Relaxed crystal structures

LiGdCl4 (I41/a), relaxed in PBE:
{"group": "I4_1/a", "origin": 2, "cell": {"a": 6.517, "c": 13.272}, "sites": [["Li", "4a", 0, 0.25, 0.125], ["Gd", "4b", 0, 0.25, 0.625], ["Cl", "16f", 0.1713, 0.0336, 0.7954]]}

LiGdF4 (I41/a), relaxed in PBE:
{"group": "I4_1/a", "origin": 2, "cell": {"a": 5.282, "c": 11.055}, "sites": [["Li", "4a", 0, 0.25, 0.125], ["Gd", "4b", 0, 0.25, 0.625], ["F", "16f", 0.1623, 0.0301, 0.7949]]}

KReO4 (I41/a), relaxed in PBE:
{"group": "I4_1/a", "origin": 2, "cell": {"a": 5.832, "c": 12.967}, "sites": [["Re", "4a", 0, 0.25, 0.125], ["K", "4b", 0, 0.25, 0.625], ["O", "16f", 0.1157, -0.0331, 0.7984]]}

RbReO4 (I41/a), relaxed in PBE:
{"group": "I4_1/a", "origin": 2, "cell": {"a": 6.005, "c": 13.532}, "sites": [["Re", "4a", 0, 0.25, 0.125], ["Rb", "4b", 0, 0.25, 0.625], ["O", "16f", 0.1068, -0.0369, 0.8014]]}

BaCaF4 (I41/amd), relaxed in PBE:
{"group": "I4_1/amd", "origin": 2, "cell": {"a": 5.934, "c": 11.601}, "sites": [["Ba", "4a", 0, 0.75, 0.125], ["Ca", "4b", 0, 0.25, 0.375], ["F", "16f", 0.2775, 0, 0]]}

KYF4 (I41/amd), relaxed in PBE:
{"group": "I4_1/amd", "origin": 2, "cell": {"a": 5.856, "c": 10.856}, "sites": [["K", "4a", 0, 0.75, 0.125], ["Y", "4b", 0, 0.25, 0.375], ["F", "16f", 0.2929, 0, 0]]}

TlReO4 (I41/a), relaxed in PBE:
{"group": "I4_1/a", "origin": 2, "cell": {"a": 5.977, "c": 13.354}, "sites": [["Re", "4a", 0, 0.25, 0.125], ["Tl", "4b", 0, 0.25, 0.625], ["O", "16f", 0.1125, -0.0381, 0.8005]]}
